Relaxed structures from a DFT study of the reaction SiHCl3(g) → SiCl3* + H* (dissociative adsorption) at the two atoms of one dimer (bare Si and bare Si) on otherwise H-covered Si(001)-2×1

They can include metastable forms and reference structures, such as a clean host or a free molecule. Learned potentials proposed many of the starting structures, and made any amorphous part.

A slab (Cl3H47Si113), relaxed in r2SCAN+rVV10 with the first 64 atoms held:
163
Lattice="15.3748 0 0 0 15.3748 0 0 0 27.5" pbc="T T F"
H 1.922 0.789 6
H 5.766 0.789 6
H 9.609 0.789 6
H 13.453 0.789 6
H 1.922 3.055 6
H 5.766 3.055 6
H 9.609 3.055 6
H 13.453 3.055 6
H 1.922 4.633 6
H 5.766 4.633 6
H 9.609 4.633 6
H 13.453 4.633 6
H 1.922 6.899 6
H 5.766 6.899 6
H 9.609 6.899 6
H 13.453 6.899 6
H 1.922 8.476 6
H 5.766 8.476 6
H 9.609 8.476 6
H 13.453 8.476 6
H 1.922 10.742 6
H 5.766 10.742 6
H 9.609 10.742 6
H 13.453 10.742 6
H 1.922 12.32 6
H 5.766 12.32 6
H 9.609 12.32 6
H 13.453 12.32 6
H 1.922 14.586 6
H 5.766 14.586 6
H 9.609 14.586 6
H 13.453 14.586 6
Si 1.922 1.922 6.968
Si 5.766 1.922 6.968
Si 9.609 1.922 6.968
Si 13.453 1.922 6.968
Si 1.922 5.766 6.968
Si 5.766 5.766 6.968
Si 9.609 5.766 6.968
Si 13.453 5.766 6.968
Si 1.922 9.609 6.968
Si 5.766 9.609 6.968
Si 9.609 9.609 6.968
Si 13.453 9.609 6.968
Si 1.922 13.453 6.968
Si 5.766 13.453 6.968
Si 9.609 13.453 6.968
Si 13.453 13.453 6.968
Si 0 1.922 8.327
Si 3.844 1.922 8.327
Si 7.687 1.922 8.327
Si 11.531 1.922 8.327
Si 0 5.766 8.327
Si 3.844 5.766 8.327
Si 7.687 5.766 8.327
Si 11.531 5.766 8.327
Si 0 9.609 8.327
Si 3.844 9.609 8.327
Si 7.687 9.609 8.327
Si 11.531 9.609 8.327
Si 0 13.453 8.327
Si 3.844 13.453 8.327
Si 7.687 13.453 8.327
Si 11.531 13.453 8.327
Si 3.879 0 9.686
Si 7.656 0 9.685
Si 11.566 0 9.683
Si 15.345 0 9.682
Si 3.874 3.844 9.685
Si 7.647 3.842 9.68
Si 11.563 3.843 9.681
Si 15.338 3.845 9.686
Si 3.877 7.687 9.686
Si 7.661 7.687 9.688
Si 11.568 7.687 9.685
Si 15.343 7.687 9.685
Si 3.874 11.531 9.685
Si 7.647 11.533 9.68
Si 11.563 11.532 9.681
Si 15.338 11.53 9.686
Si 9.602 3.833 10.944
Si 9.602 11.541 10.944
Si 1.924 0 10.958
Si 9.612 0 10.957
Si 1.92 3.844 10.958
Si 1.923 7.687 10.961
Si 9.616 7.687 10.966
Si 1.92 11.53 10.958
Si 5.769 0 11.13
Si 13.457 0 11.12
Si 5.763 3.843 11.128
Si 13.448 3.848 11.129
Si 5.77 7.687 11.127
Si 13.457 7.687 11.128
Si 5.763 11.531 11.128
Si 13.448 11.527 11.129
Si 1.924 1.922 12.274
Si 9.615 1.921 12.271
Si 1.921 5.764 12.277
Si 9.643 5.751 12.268
Si 1.921 9.61 12.277
Si 9.643 9.623 12.269
Si 1.924 13.452 12.274
Si 9.615 13.453 12.27
Si 5.769 1.924 12.534
Si 13.457 1.92 12.521
Si 5.759 5.768 12.532
Si 13.438 5.769 12.534
Si 5.759 9.606 12.532
Si 13.438 9.606 12.534
Si 5.77 13.451 12.534
Si 13.457 13.455 12.521
Si 0.11 1.921 13.766
Si 3.735 1.922 13.77
Si 7.807 1.922 13.769
Si 11.43 1.924 13.761
Si 7.798 5.723 13.762
Si 0.1 5.763 13.761
Si 3.73 5.766 13.78
Si 11.417 5.823 13.797
Si 0.1 9.611 13.761
Si 3.73 9.608 13.78
Si 11.418 9.552 13.797
Si 7.798 9.652 13.763
Si 0.11 13.453 13.766
Si 3.735 13.453 13.769
Si 7.807 13.453 13.769
Si 11.43 13.451 13.761
Si 8.77 7.687 14.574
Si 0.717 0 14.986
Si 3.125 0 14.988
Si 8.417 0 14.987
Si 10.825 0 14.98
Si 0.711 3.845 14.985
Si 3.12 3.84 14.991
Si 8.455 3.828 14.997
Si 10.859 3.858 14.978
Si 0.692 7.687 14.977
Si 3.094 7.687 14.988
Si 0.711 11.529 14.985
Si 3.12 11.534 14.991
Si 8.455 11.547 14.997
Si 10.859 11.517 14.977
Si 11.003 7.688 15.225
H 0.182 0 16.38
H 3.661 0 16.382
H 7.882 0 16.381
H 11.361 0 16.374
H 0.177 3.843 16.38
H 3.65 3.834 16.388
H 7.912 3.841 16.387
H 11.376 3.835 16.378
H 0.166 7.687 16.374
H 3.583 7.687 16.393
H 0.177 11.531 16.38
H 3.65 11.542 16.388
H 7.913 11.534 16.387
H 11.376 11.541 16.378
H 7.934 7.683 16.503
Cl 5.84 6.021 17.516
Cl 5.842 9.357 17.502
Si 6.978 7.689 17.65
Cl 8.053 7.696 19.359

A slab (Cl3H47Si113), relaxed in r2SCAN+rVV10 with the first 64 atoms held:
163
Lattice="15.3748 0 0 0 15.3748 0 0 0 27.5" pbc="T T F"
H 1.922 0.789 6
H 5.766 0.789 6
H 9.609 0.789 6
H 13.453 0.789 6
H 1.922 3.055 6
H 5.766 3.055 6
H 9.609 3.055 6
H 13.453 3.055 6
H 1.922 4.633 6
H 5.766 4.633 6
H 9.609 4.633 6
H 13.453 4.633 6
H 1.922 6.899 6
H 5.766 6.899 6
H 9.609 6.899 6
H 13.453 6.899 6
H 1.922 8.476 6
H 5.766 8.476 6
H 9.609 8.476 6
H 13.453 8.476 6
H 1.922 10.742 6
H 5.766 10.742 6
H 9.609 10.742 6
H 13.453 10.742 6
H 1.922 12.32 6
H 5.766 12.32 6
H 9.609 12.32 6
H 13.453 12.32 6
H 1.922 14.586 6
H 5.766 14.586 6
H 9.609 14.586 6
H 13.453 14.586 6
Si 1.922 1.922 6.968
Si 5.766 1.922 6.968
Si 9.609 1.922 6.968
Si 13.453 1.922 6.968
Si 1.922 5.766 6.968
Si 5.766 5.766 6.968
Si 9.609 5.766 6.968
Si 13.453 5.766 6.968
Si 1.922 9.609 6.968
Si 5.766 9.609 6.968
Si 9.609 9.609 6.968
Si 13.453 9.609 6.968
Si 1.922 13.453 6.968
Si 5.766 13.453 6.968
Si 9.609 13.453 6.968
Si 13.453 13.453 6.968
Si 0 1.922 8.327
Si 3.844 1.922 8.327
Si 7.687 1.922 8.327
Si 11.531 1.922 8.327
Si 0 5.766 8.327
Si 3.844 5.766 8.327
Si 7.687 5.766 8.327
Si 11.531 5.766 8.327
Si 0 9.609 8.327
Si 3.844 9.609 8.327
Si 7.687 9.609 8.327
Si 11.531 9.609 8.327
Si 0 13.453 8.327
Si 3.844 13.453 8.327
Si 7.687 13.453 8.327
Si 11.531 13.453 8.327
Si 3.879 0 9.686
Si 7.657 0 9.685
Si 11.566 -0.001 9.683
Si 15.344 0 9.682
Si 3.874 3.844 9.685
Si 7.648 3.842 9.68
Si 11.565 3.844 9.683
Si 15.338 3.846 9.688
Si 3.877 7.687 9.685
Si 7.662 7.687 9.687
Si 11.569 7.687 9.685
Si 15.342 7.687 9.685
Si 3.873 11.531 9.684
Si 7.648 11.533 9.678
Si 11.565 11.532 9.681
Si 15.336 11.53 9.686
Si 9.603 3.833 10.944
Si 9.603 11.543 10.941
Si 1.924 0.001 10.958
Si 1.921 3.847 10.961
Si 1.923 7.687 10.961
Si 9.617 7.685 10.966
Si 1.918 11.533 10.957
Si 9.612 15.373 10.958
Si 5.769 0 11.129
Si 13.457 -0.001 11.122
Si 5.763 3.842 11.127
Si 13.448 3.851 11.134
Si 5.771 7.684 11.125
Si 13.457 7.688 11.131
Si 5.763 11.535 11.124
Si 13.448 11.525 11.133
Si 1.923 1.923 12.274
Si 9.617 1.92 12.269
Si 9.644 5.749 12.272
Si 1.925 5.768 12.282
Si 1.917 9.611 12.272
Si 9.645 9.625 12.262
Si 1.923 13.454 12.274
Si 9.613 13.451 12.273
Si 5.769 1.923 12.532
Si 13.456 1.92 12.521
Si 5.76 5.766 12.532
Si 13.439 5.773 12.543
Si 5.758 9.608 12.52
Si 13.438 9.605 12.54
Si 5.769 13.452 12.533
Si 13.455 13.453 12.524
Si 7.798 9.652 13.746
Si 0.11 1.922 13.765
Si 3.735 1.923 13.769
Si 7.808 1.919 13.764
Si 11.431 1.924 13.761
Si 7.798 5.716 13.766
Si 0.104 5.769 13.768
Si 3.734 5.77 13.787
Si 11.415 5.825 13.805
Si 0.103 9.61 13.765
Si 3.73 9.614 13.765
Si 11.412 9.552 13.799
Si 7.804 13.449 13.771
Si 11.427 13.448 13.764
Si 0.11 13.453 13.767
Si 3.735 13.454 13.769
Si 8.76 7.688 14.565
Si 0.717 0.001 14.986
Si 3.126 0.001 14.988
Si 8.416 -0.001 14.986
Si 10.823 0 14.981
Si 0.711 3.845 14.986
Si 3.118 3.84 14.992
Si 8.457 3.82 14.997
Si 10.859 3.856 14.98
Si 0.709 7.692 14.987
Si 3.115 7.7 14.991
Si 0.715 11.531 14.986
Si 3.124 11.534 14.988
Si 8.444 11.538 14.997
Si 10.85 11.515 14.981
Si 10.986 7.691 15.229
H 0.183 0.001 16.38
H 3.662 0.002 16.382
H 7.879 0.003 16.38
H 11.358 0.001 16.375
H 0.178 3.841 16.381
H 3.642 3.824 16.39
H 7.917 3.817 16.387
H 11.374 3.83 16.383
H 0.18 7.693 16.383
H 3.635 7.731 16.388
H 7.645 7.787 16.421
H 0.182 11.532 16.381
H 3.662 11.529 16.381
H 7.887 11.506 16.382
H 11.367 11.537 16.382
Cl 5.792 5.815 17.369
Si 7.257 7.168 17.723
Cl 8.879 6.261 18.51
Cl 6.581 8.643 18.931

A slab (Cl3H47Si113), relaxed in r2SCAN+rVV10 with the first 64 atoms held:
163
Lattice="15.3748 0 0 0 15.3748 0 0 0 27.5" pbc="T T F"
H 1.922 0.789 6
H 5.766 0.789 6
H 9.609 0.789 6
H 13.453 0.789 6
H 1.922 3.055 6
H 5.766 3.055 6
H 9.609 3.055 6
H 13.453 3.055 6
H 1.922 4.633 6
H 5.766 4.633 6
H 9.609 4.633 6
H 13.453 4.633 6
H 1.922 6.899 6
H 5.766 6.899 6
H 9.609 6.899 6
H 13.453 6.899 6
H 1.922 8.476 6
H 5.766 8.476 6
H 9.609 8.476 6
H 13.453 8.476 6
H 1.922 10.742 6
H 5.766 10.742 6
H 9.609 10.742 6
H 13.453 10.742 6
H 1.922 12.32 6
H 5.766 12.32 6
H 9.609 12.32 6
H 13.453 12.32 6
H 1.922 14.586 6
H 5.766 14.586 6
H 9.609 14.586 6
H 13.453 14.586 6
Si 1.922 1.922 6.968
Si 5.766 1.922 6.968
Si 9.609 1.922 6.968
Si 13.453 1.922 6.968
Si 1.922 5.766 6.968
Si 5.766 5.766 6.968
Si 9.609 5.766 6.968
Si 13.453 5.766 6.968
Si 1.922 9.609 6.968
Si 5.766 9.609 6.968
Si 9.609 9.609 6.968
Si 13.453 9.609 6.968
Si 1.922 13.453 6.968
Si 5.766 13.453 6.968
Si 9.609 13.453 6.968
Si 13.453 13.453 6.968
Si 0 1.922 8.327
Si 3.844 1.922 8.327
Si 7.687 1.922 8.327
Si 11.531 1.922 8.327
Si 0 5.766 8.327
Si 3.844 5.766 8.327
Si 7.687 5.766 8.327
Si 11.531 5.766 8.327
Si 0 9.609 8.327
Si 3.844 9.609 8.327
Si 7.687 9.609 8.327
Si 11.531 9.609 8.327
Si 0 13.453 8.327
Si 3.844 13.453 8.327
Si 7.687 13.453 8.327
Si 11.531 13.453 8.327
Si 3.875 0 9.683
Si 7.653 0 9.684
Si 11.562 0 9.685
Si 15.34 0 9.686
Si 3.881 3.845 9.687
Si 7.652 3.843 9.682
Si 11.569 3.842 9.678
Si 15.346 3.843 9.684
Si 3.878 7.687 9.685
Si 7.648 7.688 9.685
Si 11.556 7.687 9.686
Si 15.343 7.688 9.684
Si 3.882 11.529 9.687
Si 7.653 11.532 9.683
Si 11.57 11.533 9.679
Si 15.346 11.531 9.684
Si 9.613 3.832 10.941
Si 9.615 11.542 10.944
Si 1.921 0 10.959
Si 9.608 -0.001 10.96
Si 1.925 3.845 10.96
Si 1.922 7.687 10.96
Si 9.6 7.687 10.963
Si 1.925 11.53 10.959
Si 5.763 0 11.124
Si 13.45 -0.001 11.129
Si 13.455 3.84 11.123
Si 5.77 3.852 11.136
Si 5.762 7.687 11.134
Si 13.448 7.688 11.12
Si 5.77 11.524 11.135
Si 13.455 11.535 11.124
Si 1.921 1.922 12.275
Si 9.605 1.922 12.272
Si 9.573 5.749 12.262
Si 1.923 5.766 12.277
Si 1.923 9.609 12.277
Si 9.575 9.623 12.266
Si 1.921 13.453 12.275
Si 9.606 13.452 12.274
Si 5.763 1.922 12.525
Si 13.452 1.923 12.53
Si 5.779 5.772 12.546
Si 13.46 5.767 12.519
Si 5.779 9.603 12.545
Si 13.46 9.608 12.521
Si 5.764 13.454 12.525
Si 13.45 13.452 12.533
Si 11.421 5.724 13.744
Si 0.109 1.922 13.769
Si 3.734 1.923 13.768
Si 7.792 1.925 13.765
Si 11.417 1.922 13.767
Si 0.109 5.765 13.772
Si 3.737 5.769 13.77
Si 7.808 5.826 13.803
Si 0.11 9.61 13.772
Si 3.737 9.607 13.77
Si 7.806 9.554 13.801
Si 11.424 9.655 13.752
Si 7.792 13.449 13.766
Si 0.109 13.453 13.769
Si 3.734 13.452 13.768
Si 11.415 13.45 13.772
Si 10.47 7.69 14.562
Si 0.717 0 14.988
Si 3.126 0 14.987
Si 8.398 0 14.983
Si 10.806 0.001 14.988
Si 0.717 3.843 14.99
Si 3.126 3.846 14.988
Si 10.779 3.834 14.99
Si 8.372 3.86 14.981
Si 0.715 7.687 14.992
Si 3.123 7.688 14.992
Si 0.718 11.533 14.99
Si 3.127 11.53 14.988
Si 8.369 11.517 14.985
Si 10.775 11.541 15.001
Si 8.242 7.692 15.225
H 0.181 0 16.382
H 3.66 0 16.381
H 7.864 0.001 16.377
H 11.342 0.003 16.382
H 0.18 3.844 16.383
H 3.659 3.843 16.383
H 7.859 3.836 16.385
H 11.341 3.857 16.376
H 0.175 7.687 16.384
H 3.653 7.688 16.388
H 0.181 11.531 16.383
H 3.66 11.533 16.383
H 7.85 11.538 16.385
H 11.332 11.513 16.386
Cl 12.011 7.571 17.176
H 9.724 5.828 17.418
Si 10.586 6.608 18.308
Cl 9.517 7.995 19.319
Cl 11.55 5.384 19.605
